Relaxed structures from a DFT study of the aqueous equilibrium [Bi(H2O)8]³⁺ + C2H6O7P2²⁻ ⇌ [Bi(C2H6O7P2)(H2O)6]⁺ + 2 H2O; ligand, in any protonation state: 1-hydroxyethane-1,1-diphosphonate

They can include metastable forms and fragments. Learned potentials proposed many of the starting structures.

A dissolved species (1 Bi, 2 C, 16 H, 12 O and 2 P atoms, charge +1, singlet), relaxed in B3LYP-D4 in a continuum of water:
33
pbc="F F F"
Bi 1.414 1.094 -0.219
O 0.674 -0.927 -1.109
P -0.781 -1.362 -1.245
O -0.824 -2.839 -1.838
O -1.652 -0.485 -2.097
C -1.508 -1.415 0.453
C -2.791 -2.248 0.483
O -0.507 -1.979 1.318
P -1.846 0.331 1.002
O -0.536 1.125 0.855
O -2.448 0.375 2.359
O -2.897 0.882 -0.07
H -3.226 -2.228 1.494
H -2.565 -3.29 0.215
H -3.535 -1.855 -0.223
O 1.758 -0.514 1.584
O -0.09 1.81 -2.193
O 3.66 -0.127 -0.798
O 2.483 2.249 1.816
O 0.962 3.683 -0.227
H 0.978 -1.13 1.556
H 3.493 -0.898 -1.365
H 3.05 3 1.571
H 0.426 1.898 -3.011
H 0.726 4.025 0.651
H -0.914 -2.219 2.167
H -0.197 -3.469 -1.439
H -2.638 0.612 -0.987
H 3.056 1.642 2.313
H 0.174 3.826 -0.776
H 2.542 -1.062 1.416
H -0.713 1.061 -2.351
H 4.271 0.433 -1.305

A dissolved species (1 Bi, 2 C, 18 H, 13 O and 2 P atoms, charge +1, singlet), relaxed in B3LYP-D4 in a continuum of water:
36
pbc="F F F"
Bi -0.963 -0.426 1.044
O 1.333 -0.545 0.812
P 2.425 -0.364 -0.238
O 3.581 0.542 0.418
O 3.07 -1.583 -0.789
C 1.745 0.707 -1.595
C 2.767 0.845 -2.725
O 1.485 1.983 -0.981
P 0.152 -0.015 -2.207
O -0.92 0.303 -1.167
O -0.213 0.783 -3.546
O 0.328 -1.459 -2.554
H 3.736 1.179 -2.326
H 2.909 -0.111 -3.246
H 2.413 1.59 -3.454
O -1.671 -2.44 2.591
O -3.23 -1.255 0.035
O -2.892 1.05 2.011
O -0.186 1.953 1.18
O -0.541 -2.617 -0.197
O -0.167 -0.043 3.488
H 3.259 1.314 0.914
H 1.326 2.653 -1.667
H -0.512 1.7 -3.411
H -2.094 -2.137 3.411
H -2.34 -2.991 2.152
H -3.269 -0.963 -0.891
H -4.008 -0.856 0.456
H -3.602 0.502 2.383
H -2.581 1.596 2.752
H -0.916 2.583 1.072
H 0.392 2.071 0.383
H -0.217 -2.377 -1.102
H -1.389 -3.068 -0.338
H 0.459 0.7 3.509
H 0.334 -0.804 3.824

A dissolved species (1 Bi, 2 C, 14 H, 11 O and 2 P atoms, charge +1, singlet), relaxed in B3LYP-D4 in a continuum of water:
30
pbc="F F F"
Bi 0.31 -1.622 -1.304
O -0.243 -1.254 0.855
P 0.335 -0.154 1.768
O -0.148 -0.451 3.257
O 1.827 -0.06 1.753
C -0.508 1.451 1.348
C 0.321 2.622 1.874
O -1.776 1.455 2.015
P -0.819 1.513 -0.478
O 0.24 0.664 -1.199
O -2.238 1.09 -0.72
O -0.561 3.038 -0.847
H 1.287 2.684 1.358
H 0.506 2.494 2.951
H -0.229 3.56 1.719
O 1.702 -0.823 -3.352
O 0.411 -3.942 -0.229
O 2.528 -1.388 -0.401
O -2.158 -1.457 -1.472
H -1.091 -0.25 3.408
H -2.447 1.076 1.419
H -0.89 3.314 -1.722
H 1.549 0.122 -3.526
H 1.453 -1.275 -4.176
H -0.033 -4.627 -0.756
H -0.035 -3.952 0.635
H 3.094 -0.873 -1.003
H 2.447 -0.854 0.446
H -2.373 -0.51 -1.237
H -2.463 -1.59 -2.385

A dissolved species (1 Bi, 2 C, 16 H, 12 O and 2 P atoms, charge +1, singlet), relaxed in B3LYP-D4 in a continuum of water:
33
pbc="F F F"
Bi 1.372 1.097 -0.194
O 0.646 -0.937 -1.072
P -0.806 -1.383 -1.204
O -0.838 -2.865 -1.784
O -1.683 -0.519 -2.063
C -1.533 -1.427 0.495
C -2.811 -2.267 0.531
O -0.53 -1.978 1.364
P -1.882 0.321 1.03
O -0.577 1.123 0.877
O -2.484 0.372 2.387
O -2.936 0.857 -0.046
H -3.246 -2.242 1.541
H -2.578 -3.309 0.271
H -3.557 -1.884 -0.179
O 1.731 -0.502 1.617
O -0.139 1.786 -2.175
O 3.626 -0.105 -0.775
O 2.46 2.256 1.827
O 0.828 3.664 -0.146
H 0.953 -1.12 1.594
H 3.459 -0.903 -1.304
H 2.983 3.037 1.581
H 0.38 1.869 -2.991
H 0.318 3.852 -0.952
H -0.935 -2.209 2.217
H -0.208 -3.487 -1.378
H -2.676 0.582 -0.96
H 3.077 1.667 2.293
H 1.616 4.229 -0.205
H 2.516 -1.049 1.449
H -0.756 1.031 -2.327
H 4.213 0.443 -1.321

A dissolved species with 12 outer waters (1 Bi, 2 C, 40 H, 24 O and 2 P atoms, charge +1, singlet), relaxed in B3LYP-D4 in a continuum of water:
69
pbc="F F F"
Bi 0.594 0.452 -0.02
O -0.355 -1.562 -0.847
P -1.854 -1.821 -1.035
O -2.04 -3.299 -1.569
O -2.545 -0.881 -1.977
C -2.599 -1.792 0.664
C -4.008 -2.394 0.657
O -1.705 -2.588 1.466
P -2.628 -0.051 1.353
O -1.495 0.751 0.699
O -2.561 -0.108 2.852
O -3.986 0.609 0.911
H -4.469 -2.307 1.652
H -3.95 -3.458 0.389
H -4.652 -1.88 -0.07
O 0.596 -1.145 1.83
O -0.412 0.972 -2.335
O 2.893 -0.683 -0.661
O 1.797 1.409 2.039
O 0.296 2.997 -0.022
H -0.032 -1.89 1.686
H 2.631 -1.397 -1.289
H 2.443 0.706 2.263
H 0.307 0.693 -2.976
H 0.008 3.309 0.882
H -2.074 -2.699 2.382
H -1.624 -4.015 -0.991
H -4 0.982 -0.049
H 1.106 1.37 2.744
H -0.444 3.234 -0.631
H 1.506 -1.469 2.001
H -1.151 0.33 -2.435
H 3.289 0.034 -1.23
O -2.686 -2.555 4
H -1.986 -2.675 4.66
H -2.689 -1.589 3.796
O 2.836 3.574 -0.889
H 1.921 3.42 -0.55
H 3.382 3.679 -0.095
O 6.177 1.597 -3.26
H 6.2 2.105 -4.086
H 6.793 2.061 -2.672
O 1.655 0.171 -3.812
H 1.703 -0.759 -3.502
H 2.386 0.626 -3.329
O -0.615 3.766 2.38
H -0.077 4.432 2.833
H -0.567 2.961 2.95
O 3.619 1.34 -2.253
H 4.533 1.471 -2.597
H 3.366 2.172 -1.779
O 3.303 -1 2.012
H 3.38 -0.974 1.029
H 4.098 -1.442 2.343
O -3.93 1.407 -1.521
H -3.274 2.134 -1.616
H -3.442 0.597 -1.808
O -1.78 3.224 -1.824
H -1.268 2.494 -2.251
H -1.83 3.937 -2.478
O -1.066 -4.987 0.193
H -0.107 -5.126 0.139
H -1.189 -4.284 0.869
O 1.657 -2.313 -2.486
H 0.832 -2.208 -1.952
H 1.726 -3.252 -2.713
O -0.403 1.389 3.743
H -0.378 1.384 4.711
H -1.165 0.814 3.483

A dissolved species with 12 outer waters (1 Bi, 2 C, 42 H, 25 O and 2 P atoms, charge +1, singlet), relaxed in B3LYP-D4 in a continuum of water:
72
pbc="F F F"
Bi -0.369 0.108 0.701
O 1.809 -0.607 0.323
P 2.937 -0.638 -0.691
O 4.194 0.083 -0.001
O 3.349 -1.992 -1.177
C 2.483 0.489 -2.107
C 3.426 0.276 -3.295
O 2.505 1.852 -1.656
P 0.727 0.191 -2.591
O -0.18 0.776 -1.51
O 0.514 1.047 -3.907
O 0.522 -1.276 -2.863
H 4.474 0.377 -2.977
H 3.292 -0.724 -3.726
H 3.222 1.028 -4.07
O -1.443 -1.559 2.362
O -2.72 -0.065 -0.109
O -1.551 2.196 1.717
O 1.161 2.257 0.658
O -0.452 -2.137 -0.466
O 1.001 0.059 3.049
H 3.932 0.616 0.81
H 3.442 2.158 -1.559
H -0.183 1.766 -3.835
H -0.696 -2.135 2.649
H -2.142 -2.143 1.96
H -2.887 0.37 -0.981
H -3.338 0.334 0.546
H -2.506 1.969 1.784
H -1.239 2.22 2.654
H 0.625 3.065 0.673
H 1.602 2.218 -0.231
H -0.078 -1.963 -1.368
H -1.339 -2.533 -0.64
H 1.887 0.431 2.851
H 1.124 -0.913 3.154
O -3.167 0.921 -2.62
H -2.6 1.641 -2.977
H -4.076 1.158 -2.856
O -4.06 1.063 1.993
H -4.932 1.457 2.138
H -3.769 0.666 2.857
O 0.984 -2.695 2.976
H 1.183 -3.329 3.68
H 1.336 -3.09 2.137
O -0.688 1.777 4.286
H 0.014 1.147 3.991
H -0.273 2.373 4.927
O 5.15 2.454 -1.286
H 5.311 3.125 -0.605
H 5.175 1.602 -0.808
O -1.42 2.835 -3.673
H -1.206 3.57 -3.075
H -1.698 3.253 -4.504
O -3.451 -3.032 1.336
H -4.271 -2.538 1.492
H -3.341 -3.045 0.358
O 1.645 -3.701 0.5
H 2.356 -3.232 0.015
H 0.833 -3.266 0.155
O -2.259 -1.598 -3.435
H -2.594 -0.704 -3.199
H -1.287 -1.532 -3.318
O 3.283 1.431 2.109
H 2.573 1.961 1.671
H 3.833 2.058 2.602
O -2.859 -0.02 4.166
H -2.342 -0.647 3.608
H -2.201 0.674 4.383
O -2.837 -3.199 -1.346
H -2.735 -4.113 -1.653
H -2.714 -2.627 -2.154
